Relaxed structures: NiGe on In2AsP(001)

The contact is strained to fit the semiconductor's face, in one or more orientations, and the learned potential PET-MAD chose the terminations. DFT then relaxed each cell, with the semiconductor's middle held.

A periodic cell with two interfaces (As8Ge18In17Ni23P10), relaxed in r2SCAN:
76
Lattice="4.2473 4.2479 0 -4.2473 4.2479 0 0.0443 -0.789 40.2387" pbc="T T T"
As -2.124 4.248 1.5
As 2.124 4.248 1.5
In -2.124 2.124 3.048
In 2.124 2.124 3.048
P 0 2.124 4.501
P 0 6.372 4.501
In 0 0 5.954
In 0 4.248 5.954
As -2.124 4.248 7.501
As 2.124 4.248 7.501
In -2.153 2.121 9.047
In 2.09 2.122 9.061
P -0.031 2.336 10.52
P -0.009 6.139 10.517
Ni -0.116 4.232 11.536
In -0.093 -0.056 11.705
Ni 0.241 2.172 12.775
Ni 0.226 6.177 12.852
Ge 1.436 4.218 13.261
Ge -1.918 5.846 13.561
Ni 3.516 3.881 14.208
Ni -0.708 3.995 14.285
Ge -2.842 2.906 14.612
Ge -0.403 1.778 15.034
Ni 1.63 4.976 15.581
Ni -2.642 4.93 15.765
Ge 2.649 2.895 16.169
Ge -0.448 4.698 16.534
Ni 0.592 6.88 17.016
Ni 0.554 2.632 17.107
Ge -1.64 1.565 17.618
Ge 0.822 0.478 18.016
Ni 2.912 3.647 18.493
Ni -1.365 3.687 18.517
Ge -0.273 5.872 19.085
Ge 0.804 3.369 19.415
Ni -2.384 5.565 20.029
Ni 1.885 5.566 19.953
Ge -0.334 0.244 20.558
Ge -2.043 3.412 20.876
Ni -0.001 2.367 21.443
Ni -0.001 6.578 21.421
Ge 1.067 4.543 21.989
Ge 2.139 1.993 22.395
Ni 3.191 4.144 22.866
Ni -1.031 4.218 22.935
Ge -3.21 3.186 23.449
Ge -0.614 2.01 23.744
Ni 1.449 5.284 24.341
Ni 1.42 0.97 24.529
Ge 2.441 3.267 25.035
Ge -0.599 4.812 25.255
Ni 0.469 7.164 25.788
Ni 0.205 2.684 25.877
P -1.871 1.901 26.223
P 0.718 0.642 26.679
Ni -1.703 6.012 26.872
Ni 2.898 4.298 27.224
In -0.165 3.939 28.094
In 0.225 6.846 28.454
As 2.097 3.596 29.539
As -2.03 3.407 29.868
In -2.122 5.674 31.208
In 2.198 5.524 31.338
P 0.044 1.335 32.738
P 0.044 5.583 32.738
In 0.044 3.459 34.191
In 0.044 7.707 34.191
As -2.079 3.459 35.738
As 2.168 3.459 35.738
In -2.079 5.583 37.286
In 2.168 5.583 37.286
P 0.044 1.335 38.739
P 0.044 5.583 38.739
In 0.044 3.459 40.192
In 0.044 7.707 40.192

A periodic cell with two interfaces (As32Ge50In54Ni60P31), relaxed in r2SCAN:
227
Lattice="4.2473 4.2479 0 -12.742 12.7437 0 2.1502 2.0428 42.4281" pbc="T T T"
As -2.124 4.248 1.5
As 2.124 4.248 1.5
As -6.371 8.496 1.5
As -2.124 8.496 1.5
As -10.618 12.744 1.5
As -6.371 12.744 1.5
In 2.124 2.124 3.049
In -2.124 6.372 3.049
In 2.124 6.372 3.049
In -6.371 10.62 3.049
In -2.124 10.62 3.049
In -6.371 14.868 3.049
P 0 2.124 4.501
P -4.247 6.372 4.501
P 0 6.372 4.501
P -8.495 10.62 4.501
P -4.247 10.62 4.501
P -8.495 14.868 4.501
In 0 4.248 5.954
In 4.247 4.248 5.954
In -4.247 8.496 5.954
In 0 8.496 5.954
In -8.495 12.744 5.954
In -4.247 12.744 5.954
As -2.124 4.248 7.501
As 2.124 4.248 7.501
As -6.371 8.496 7.501
As -2.124 8.496 7.501
As -10.618 12.744 7.501
As -6.371 12.744 7.501
In 2.061 2.126 9.031
In 2.127 6.391 9.028
In -6.366 10.617 9.038
In -6.403 14.865 9.046
In -2.082 6.362 9.093
In -2.069 10.619 9.07
P -0.046 2.17 10.538
P -8.502 10.563 10.482
P -4.231 10.59 10.49
P -8.581 14.926 10.477
P -4.197 6.355 10.553
P 0.094 6.353 10.551
In -8.805 12.736 11.814
In 3.889 4.31 11.955
In -4.115 8.512 12.026
In 0.056 8.46 12.05
In 0.177 4.25 12.056
In -4.243 12.65 12.065
As -1.977 4.845 13.473
As -6.228 7.774 13.539
As -11.028 12.769 13.626
As -2.018 8.425 13.683
As 2.116 3.659 13.951
As -4.641 14.505 14.083
As -5.416 11.135 14.165
As -8.026 13.594 14.183
Ni 3.957 4.963 14.935
Ni -0.06 4.148 14.952
Ni -1.415 10.325 15.015
Ni -2.238 6.496 15.084
Ni -10.141 14.31 15.063
Ni -6.601 15.228 15.079
Ni 1.436 7.87 15.17
Ni -5.142 8.995 15.167
Ni -3.686 12.629 15.184
Ni -7.423 11.622 15.262
Ge 1.745 5.641 15.828
Ge -0.746 8.182 16.062
Ge -3.442 10.532 16.161
Ge -5.833 13.153 16.194
Ge -8.522 15.784 16.307
Ge 0.726 2.255 16.44
Ge -4.16 7.195 16.477
Ge -9.36 12.376 16.524
Ge -1.601 4.811 16.694
Ge -6.783 9.774 16.717
Ni 0.563 4.388 17.536
Ni 3.395 4.929 17.498
Ni -2.074 6.94 17.618
Ni 1.023 7.382 17.572
Ni -1.55 9.862 17.576
Ni -9.915 14.455 17.587
Ni -6.617 14.992 17.582
Ni -4.635 9.282 17.681
Ni -7.257 11.896 17.73
Ni -4.088 12.408 17.678
Ge 3.13 7.009 18.611
Ge 0.571 9.512 18.625
Ge -7.197 17.126 18.599
Ge -1.972 11.973 18.681
Ge -4.559 14.547 18.751
Ge 2.236 3.579 19.07
Ge -0.266 6.131 19.084
Ge -5.411 11.129 19.126
Ge -8.015 13.754 19.064
Ge -2.821 8.633 19.153
Ni 0.115 4.012 20.131
Ni 3.823 5.179 20.068
Ni 1.319 7.717 20.098
Ni -1.228 10.206 20.123
Ni -3.81 12.712 20.135
Ni -10.126 14.192 20.097
Ni -6.429 15.339 20.07
Ni -2.389 6.495 20.151
Ni -4.942 9.03 20.193
Ni -7.499 11.663 20.181
Ge -8.522 15.791 21.108
Ge 1.719 5.584 21.15
Ge -0.805 8.099 21.182
Ge -3.349 10.627 21.206
Ge -5.922 13.245 21.175
Ge 0.86 2.195 21.592
Ge -1.67 4.709 21.633
Ge -4.197 7.234 21.633
Ge -6.768 9.816 21.597
Ge -9.366 12.389 21.564
Ni 3.538 4.841 22.598
Ni 0.984 7.354 22.629
Ni -1.544 9.916 22.641
Ni -7.25 11.939 22.645
Ni -4.1 12.478 22.612
Ni -9.74 14.509 22.645
Ni -6.716 15.054 22.585
Ni 0.441 4.301 22.663
Ni -2.088 6.813 22.681
Ni -4.664 9.352 22.686
Ge -4.58 14.606 23.611
Ge 3.077 6.949 23.7
Ge 0.572 9.475 23.693
Ge -2.012 12.009 23.745
Ge -7.084 17.166 23.66
Ge 2.286 3.578 24.098
Ge -0.326 6.043 24.131
Ge -2.819 8.631 24.129
Ge -5.441 11.188 24.095
Ge -7.956 13.754 24.124
Ni 3.884 5.205 25.141
Ni 1.134 7.6 25.139
Ni -7.551 11.637 25.14
Ni -3.917 12.834 25.099
Ni -6.309 15.328 25.113
Ni 0.22 3.915 25.165
Ni -2.428 6.571 25.207
Ni -4.918 9.065 25.164
Ni -1.19 10.153 25.183
Ni -10.107 14.212 25.194
Ge -3.373 10.659 26.027
Ge -8.488 15.767 26.036
Ge 1.771 5.513 26.277
Ge -1.693 4.664 26.386
Ge -5.915 13.295 26.433
Ge -0.864 8.145 26.513
Ge -6.676 9.801 26.593
Ge -4.162 7.189 26.728
Ge -9.406 12.447 26.693
Ge 0.862 2.23 26.767
Ni -7.341 11.814 27.582
Ni -3.825 12.394 27.574
Ni 0.244 4.364 27.706
Ni 3.806 4.676 27.677
Ni 1.103 7.347 27.672
Ni -4.486 9.321 27.728
Ni -1.792 10.288 27.743
Ni -6.856 15.271 27.686
Ni -2.017 6.537 27.815
Ni -9.684 14.674 27.805
P -5.435 11.283 28.471
P -6.943 17.304 28.635
P -2.642 8.471 28.698
P -1.953 12.404 28.714
P -7.917 13.574 28.663
P 2.084 3.91 28.779
P 2.519 8.63 28.794
In 2.15 6.247 30.032
In -6.356 15.034 30.236
In -2.069 6.402 30.426
In -1.984 10.349 30.42
In -6.322 10.117 30.518
In -10.565 14.789 30.558
As 0.128 6.329 31.838
As 4.152 6.323 31.864
As -4.275 14.79 31.869
As -4.144 10.501 31.956
As 0.085 10.521 31.982
As -8.382 14.849 31.981
In 0.016 4.197 33.427
In 4.254 4.239 33.484
In -4.209 8.415 33.512
In 0.047 8.374 33.486
In -8.455 12.676 33.464
In -4.241 12.662 33.463
P 2.15 4.167 34.927
P -2.097 8.415 34.927
P 2.15 8.415 34.927
P -6.344 12.663 34.927
P -2.097 12.663 34.927
P -6.344 16.911 34.927
In -2.097 6.291 36.38
In 2.15 6.291 36.38
In -6.344 10.539 36.38
In -2.097 10.539 36.38
In -10.592 14.787 36.38
In -6.344 14.787 36.38
As 0.027 6.291 37.927
As 4.274 6.291 37.927
As -4.221 10.539 37.927
As 0.027 10.539 37.927
As -8.468 14.787 37.927
As -4.221 14.787 37.927
In 0.027 4.167 39.476
In -4.221 8.415 39.476
In 0.027 8.415 39.476
In -8.468 12.663 39.476
In -4.221 12.663 39.476
In -8.468 16.911 39.476
P 2.15 4.167 40.928
P -2.097 8.415 40.928
P 2.15 8.415 40.928
P -6.344 12.663 40.928
P -2.097 12.663 40.928
P -6.344 16.91 40.928
In 2.15 2.043 42.381
In -2.097 6.291 42.381
In 2.15 6.291 42.381
In -6.344 10.539 42.381
In -2.097 10.539 42.381
In -6.344 14.787 42.381

A periodic cell with two interfaces (As30Ge61In55Ni72P30), relaxed in r2SCAN:
248
Lattice="0 8.4958 0 -12.742 0 0 -3.032 1.4702 44.5471" pbc="T T T"
As -10.618 4.248 1.5
As -6.371 4.248 1.5
As -2.124 4.248 1.5
As -10.618 8.496 1.5
As -6.371 8.496 1.5
As -2.124 8.496 1.5
In -10.618 2.124 3.049
In -6.371 2.124 3.049
In -2.124 2.124 3.049
In -10.618 6.372 3.049
In -6.371 6.372 3.049
In -2.124 6.372 3.049
P -12.742 2.124 4.501
P -8.495 2.124 4.501
P -4.247 2.124 4.501
P -12.742 6.372 4.501
P -8.495 6.372 4.501
P -4.247 6.372 4.501
In -12.742 4.248 5.954
In -8.495 4.248 5.954
In -4.247 4.248 5.954
In -12.742 8.496 5.954
In -8.495 8.496 5.954
In -4.247 8.496 5.954
As -10.618 4.248 7.501
As -6.371 4.248 7.501
As -2.124 4.248 7.501
As -10.618 8.496 7.501
As -6.371 8.496 7.501
As -2.124 8.496 7.501
In -10.598 6.335 9.019
In -6.378 6.399 8.998
In -6.402 2.101 9.079
In -2.124 2.123 9.081
In -10.607 2.171 9.136
In -2.085 6.377 9.074
P -8.475 6.333 10.407
P -4.272 6.336 10.442
P -12.672 6.385 10.498
P -4.242 1.918 10.588
P -8.472 2.227 10.621
P -12.854 2.286 10.79
In -4.958 4.171 11.711
In -8.993 8.461 11.739
In -11.88 8.438 11.869
In -7.885 4.38 12.039
In -4.442 8.124 12.273
In -12.797 4.635 12.418
In -2.112 1.827 12.649
As -3.314 4.809 13.801
As -9.927 5.193 13.816
As -1.19 7.876 13.815
As -11.5 2.13 13.92
As -7.509 7.78 13.879
As -5.633 2.248 13.984
Ni -7.602 5.533 14.609
Ni -1.162 5.618 14.58
Ni -5.297 8.505 14.636
Ni -9.454 3.044 14.678
Ni -11.783 8.461 14.68
Ni -3.294 2.69 14.767
Ni -3.32 6.901 14.897
Ni -11.816 4.118 15.074
Ni -7.467 1.243 15.217
Ni -13.767 1.429 15.165
Ni -9.582 7.068 15.19
Ni -5.259 4.149 15.327
Ge -9.778 0.866 15.7
Ge -5.528 6.403 15.738
Ge -3.292 0.615 15.815
Ge -7.51 3.554 15.824
Ge -1.351 3.641 15.835
Ge -11.916 6.409 15.757
Ge -10.42 3.382 16.84
Ge -2 6.215 16.784
Ge -8.289 6.13 16.858
Ge -6.083 8.941 16.889
Ge -12.529 8.982 16.889
Ge -3.965 3.257 16.984
Ni -12.727 2.759 17.535
Ni -8.493 8.409 17.496
Ni -6.323 2.702 17.602
Ni -4.261 5.526 17.573
Ni -10.624 5.618 17.562
Ni -2.078 8.415 17.661
Ni -10.581 1.377 18.072
Ni -8.479 4.16 18.13
Ni -2.063 4.219 18.133
Ni -12.757 6.993 18.107
Ni -6.358 6.96 18.095
Ni -4.208 1.28 18.207
Ge -8.264 1.878 18.783
Ge -1.883 1.932 18.821
Ge -12.514 4.745 18.789
Ge -6.153 4.699 18.794
Ge -4.017 7.506 18.798
Ge -10.399 7.602 18.763
Ge -11.908 2.219 19.812
Ge -3.423 5.033 19.841
Ge -9.807 5.053 19.816
Ge -7.681 7.851 19.783
Ge -5.557 2.181 19.863
Ge -14.029 7.869 19.867
Ni -9.578 2.786 20.483
Ni -3.224 2.766 20.529
Ni -13.839 5.604 20.517
Ni -7.479 5.575 20.479
Ni -11.71 8.447 20.482
Ni -5.335 8.414 20.495
Ni -7.487 1.314 21.088
Ni -13.828 1.369 21.105
Ni -11.703 4.201 21.077
Ni -5.34 4.168 21.094
Ni -9.588 7.027 21.077
Ni -3.214 7.013 21.109
Ge -9.812 0.802 21.738
Ge -5.55 6.432 21.73
Ge -3.427 0.786 21.774
Ge -14.049 3.628 21.761
Ge -7.665 3.595 21.768
Ge -11.93 6.474 21.752
Ge -10.397 3.325 22.792
Ge -4.025 3.327 22.811
Ge -8.267 6.129 22.763
Ge -1.881 6.17 22.821
Ge -12.519 8.994 22.796
Ge -6.13 8.97 22.787
Ni -10.592 5.599 23.432
Ni -8.468 8.415 23.418
Ni -6.349 2.732 23.501
Ni -12.745 2.754 23.467
Ni -4.201 5.607 23.457
Ni -2.115 8.44 23.505
Ni -10.608 1.33 24.004
Ni -8.458 4.156 24.038
Ni -2.099 4.161 24.024
Ni -12.701 7.021 24.047
Ni -6.354 6.955 23.964
Ni -4.231 1.35 24.056
Ge -8.278 1.874 24.73
Ge -6.105 4.734 24.72
Ge -12.548 4.762 24.718
Ge -10.368 7.575 24.723
Ge -4.1 7.6 24.738
Ge -1.925 1.932 24.808
Ge -9.774 5.072 25.74
Ge -7.578 7.83 25.704
Ge -11.911 2.156 25.755
Ge -5.532 2.196 25.834
Ge -3.347 5.044 25.764
Ge -14.048 7.889 25.77
Ni -9.572 2.808 26.409
Ni -7.471 5.575 26.419
Ni -13.757 5.667 26.547
Ni -11.759 8.364 26.45
Ni -3.2 2.829 26.597
Ni -5.321 8.47 26.609
Ni -11.693 4.177 26.864
Ni -3.247 7.051 26.9
Ni -7.575 1.24 27.018
Ni -5.284 4.27 26.961
Ni -9.487 7.084 26.962
Ni -13.822 1.388 27.064
Ge -7.494 3.521 27.512
Ge -9.881 9.335 27.654
Ge -13.898 3.642 27.803
Ge -11.694 6.352 27.758
Ge -3.317 9.27 27.762
Ge -5.406 6.422 27.895
Ge -8.296 6.097 28.726
Ge -12.491 8.858 28.8
Ge -6.198 9.074 28.826
Ge -10.802 3.386 28.882
Ge -3.991 3.654 28.911
Ge -2.217 6.527 28.858
Ni -8.447 8.417 29.25
Ni -7.945 2.332 29.438
Ni -6.456 4.5 29.494
Ni -14.667 8.868 29.689
Ni -10.528 5.733 29.838
Ni -12.892 6.672 29.754
Ni -10.575 1.239 29.879
Ni -4.251 1.422 29.934
Ni -12.945 2.531 29.886
Ni -4.212 5.84 29.938
Ni -14.602 4.467 30.023
Ni -6.459 7.002 29.986
P -6.013 2.629 30.526
Ge -8.817 4.179 30.525
P -2.319 2.389 30.64
P -12.412 4.653 30.586
P -10.117 7.745 30.812
P -3.676 7.865 30.764
P -7.955 7.909 31.347
In -11.642 1.633 32.173
In -6.99 5.504 32.185
In -2.877 5.478 32.23
In -7.4 1.612 32.542
In -11.355 5.873 32.64
In -3.165 1.102 32.721
As -5.002 5.599 33.928
As -13.608 1.404 34.006
As -9.595 1.631 34.004
As -13.632 5.778 34.017
As -9.14 5.757 34.026
As -5.3 1.391 34.16
In -9.399 7.92 35.536
In -13.645 3.594 35.551
In -5.152 3.575 35.609
In -9.411 3.685 35.611
In -5.166 7.7 35.593
In -13.644 7.837 35.635
P -11.527 3.594 37.046
P -7.279 3.594 37.046
P -3.032 3.594 37.046
P -11.527 7.842 37.046
P -7.279 7.842 37.046
P -3.032 7.842 37.046
In -11.527 1.47 38.499
In -7.279 1.47 38.499
In -3.032 1.47 38.499
In -11.527 5.718 38.499
In -7.279 5.718 38.499
In -3.032 5.718 38.499
As -13.65 1.47 40.046
As -9.403 1.47 40.046
As -5.156 1.47 40.046
As -13.65 5.718 40.046
As -9.403 5.718 40.046
As -5.156 5.718 40.046
In -13.65 3.594 41.595
In -9.403 3.594 41.595
In -5.156 3.594 41.595
In -13.65 7.842 41.595
In -9.403 7.842 41.595
In -5.156 7.842 41.595
P -11.527 3.594 43.047
P -7.279 3.594 43.047
P -3.032 3.594 43.047
P -11.527 7.842 43.047
P -7.279 7.842 43.047
P -3.032 7.842 43.047
In -11.527 1.47 44.5
In -7.279 1.47 44.5
In -3.032 1.47 44.5
In -11.527 5.718 44.5
In -7.279 5.718 44.5
In -3.032 5.718 44.5

A periodic cell with two interfaces (As25Ge40In47Ni50P24), relaxed in r2SCAN:
186
Lattice="4.2473 4.2479 0 -12.742 8.4958 0 0.2407 0.259 41.3261" pbc="T T T"
As -2.124 4.248 1.5
As 2.124 4.248 1.5
As -10.618 8.496 1.5
As -6.371 8.496 1.5
As -2.124 8.496 1.5
In -2.124 2.124 3.049
In 2.124 2.124 3.049
In -6.371 6.372 3.049
In -2.124 6.372 3.049
In -6.371 10.62 3.049
P 0 2.124 4.501
P -8.495 6.372 4.501
P -4.247 6.372 4.501
P 0 6.372 4.501
P -8.495 10.62 4.501
In -4.247 4.248 5.954
In 0 4.248 5.954
In -8.495 8.496 5.954
In -4.247 8.496 5.954
In -8.495 12.744 5.954
As -2.124 4.248 7.501
As 2.124 4.248 7.501
As -10.618 8.496 7.501
As -6.371 8.496 7.501
As -2.124 8.496 7.501
In -6.3 6.353 9.014
In -2.046 2.158 9.052
In -2.202 6.365 9.062
In -10.564 10.593 9.098
In -6.386 10.625 9.065
P -0.004 6.732 10.327
P -8.45 6.16 10.401
P 0.077 2.184 10.586
P -4.311 6.33 10.593
P -8.469 10.543 10.618
In 0.108 4.565 11.514
In -8.192 8.264 11.741
In -4.226 8.454 12.068
In -4.551 4.306 12.298
As -1.973 4.206 13.043
In -0.084 1.402 13.135
In -9.126 11.254 13.093
As -6.416 7.697 13.8
As -2.785 6.747 13.9
As -9.792 8.128 13.895
As 0.838 5.524 13.987
Ni -1.752 2.656 14.721
Ni -0.836 7.622 14.688
Ni -4.408 8.505 14.676
Ni -7.933 9.363 14.744
Ni -10.838 10.118 14.699
Ni 2.467 4.255 15.13
Ni -4.679 5.979 15.104
Ni -1.169 5.093 15.174
Ni -8.127 6.831 15.195
Ni -7.408 11.923 15.171
Ge 0.358 3.207 15.767
Ge -6.678 4.894 15.757
Ge -5.92 10.035 15.754
Ge -3.277 4.137 15.92
Ge -9.179 10.771 16.127
Ge -1.853 1.612 16.866
Ge -1.002 6.706 16.892
Ge -4.433 7.503 16.854
Ge -7.847 8.339 16.948
Ge -11.215 9.206 16.908
Ni 3.804 3.964 17.609
Ni 0.413 4.745 17.578
Ni -2.938 5.618 17.65
Ni -6.39 6.412 17.566
Ni -9.774 7.216 17.62
Ni -0.012 2.213 18.198
Ni -3.389 3.047 18.196
Ni -2.567 8.135 18.157
Ni -5.962 8.955 18.159
Ni -9.375 9.794 18.304
Ge 1.933 3.315 18.856
Ge -1.44 4.182 18.86
Ge -4.851 5.015 18.857
Ge -8.233 5.81 18.867
Ge -7.401 10.933 18.867
Ge -0.288 0.612 19.859
Ge 0.535 5.705 19.866
Ge -2.814 6.577 19.885
Ge -6.179 7.387 19.868
Ge -9.624 8.164 19.919
Ni 1.681 1.692 20.512
Ni -1.771 2.585 20.471
Ni -7.676 9.332 20.528
Ni -0.864 7.703 20.569
Ni -4.207 8.501 20.599
Ni 2.094 4.226 21.12
Ni -1.309 5.163 21.198
Ni -4.641 5.982 21.223
Ni -8.043 6.778 21.163
Ni -7.283 11.887 21.152
Ge 0.108 3.144 21.739
Ge -5.802 9.952 21.803
Ge -9.218 10.738 21.813
Ge -3.239 4.022 21.857
Ge -6.601 4.878 21.928
Ge -1.929 1.594 22.713
Ge -7.799 8.351 22.846
Ge -11.273 9.219 22.827
Ge -1.011 6.749 22.888
Ge -4.353 7.569 22.916
Ni 0.365 4.716 23.446
Ni 3.728 3.866 23.452
Ni -9.803 7.268 23.526
Ni -2.966 5.6 23.586
Ni -6.312 6.472 23.609
Ni -0.12 2.23 23.975
Ni -3.294 3.021 24.072
Ni -5.928 9.031 24.069
Ni -9.366 9.754 24.063
Ni -2.483 8.155 24.245
Ge 1.913 3.064 24.732
Ge -7.461 10.881 24.766
Ge -1.441 4.181 24.898
Ge -8.206 5.872 24.868
Ge -4.797 5.02 24.984
Ge 0.897 5.529 25.642
Ge -0.377 0.771 25.723
Ge -9.789 8.192 25.83
Ge -2.729 6.458 25.93
Ge -6.1 7.7 25.959
Ni -1.759 2.654 26.614
Ni -3.884 8.546 26.635
Ni -7.93 9.448 26.584
Ni -11.009 10.086 26.663
Ni -1.254 8.003 26.824
Ni 2.152 3.944 26.926
Ni -7.638 11.947 26.94
Ni -0.928 5.23 27.029
Ni -8.07 6.968 27.028
Ni -4.666 6.191 27.224
P 0.144 2.984 27.692
P -6.651 5.491 27.689
P 0.454 6.876 27.785
P -9.225 10.794 27.842
In -5.879 10.158 27.956
In 0.4 0.601 29.068
In -3.943 7.81 29.198
In -8.369 8.425 29.162
In -4.026 4.751 29.323
In 0.275 4.837 29.496
As -6.117 8.759 30.647
As 2.535 4.58 30.764
As -1.956 8.662 30.822
As -10.387 8.75 30.847
As -1.907 4.529 30.906
In 2.387 2.421 32.343
In -6.161 6.608 32.326
In -1.874 2.374 32.394
In -1.876 6.635 32.441
In -6.142 10.837 32.351
P 0.241 2.383 33.825
P -8.254 6.631 33.825
P -4.007 6.631 33.825
P 0.241 6.631 33.825
P -8.254 10.879 33.825
In 0.241 0.259 35.278
In -4.007 4.507 35.278
In 0.241 4.507 35.278
In -8.254 8.755 35.278
In -4.007 8.755 35.278
As -6.13 4.507 36.825
As -1.883 4.507 36.825
As 2.364 4.507 36.825
As -10.378 8.755 36.825
As -6.13 8.755 36.825
In -1.883 2.383 38.374
In 2.364 2.383 38.374
In -6.13 6.631 38.374
In -1.883 6.631 38.374
In -6.13 10.879 38.374
P 0.241 2.383 39.826
P -8.254 6.631 39.826
P -4.007 6.631 39.826
P 0.241 6.631 39.826
P -8.254 10.879 39.826
In 0.241 0.259 41.279
In -4.007 4.507 41.279
In 0.241 4.507 41.279
In -8.254 8.755 41.279
In -4.007 8.755 41.279
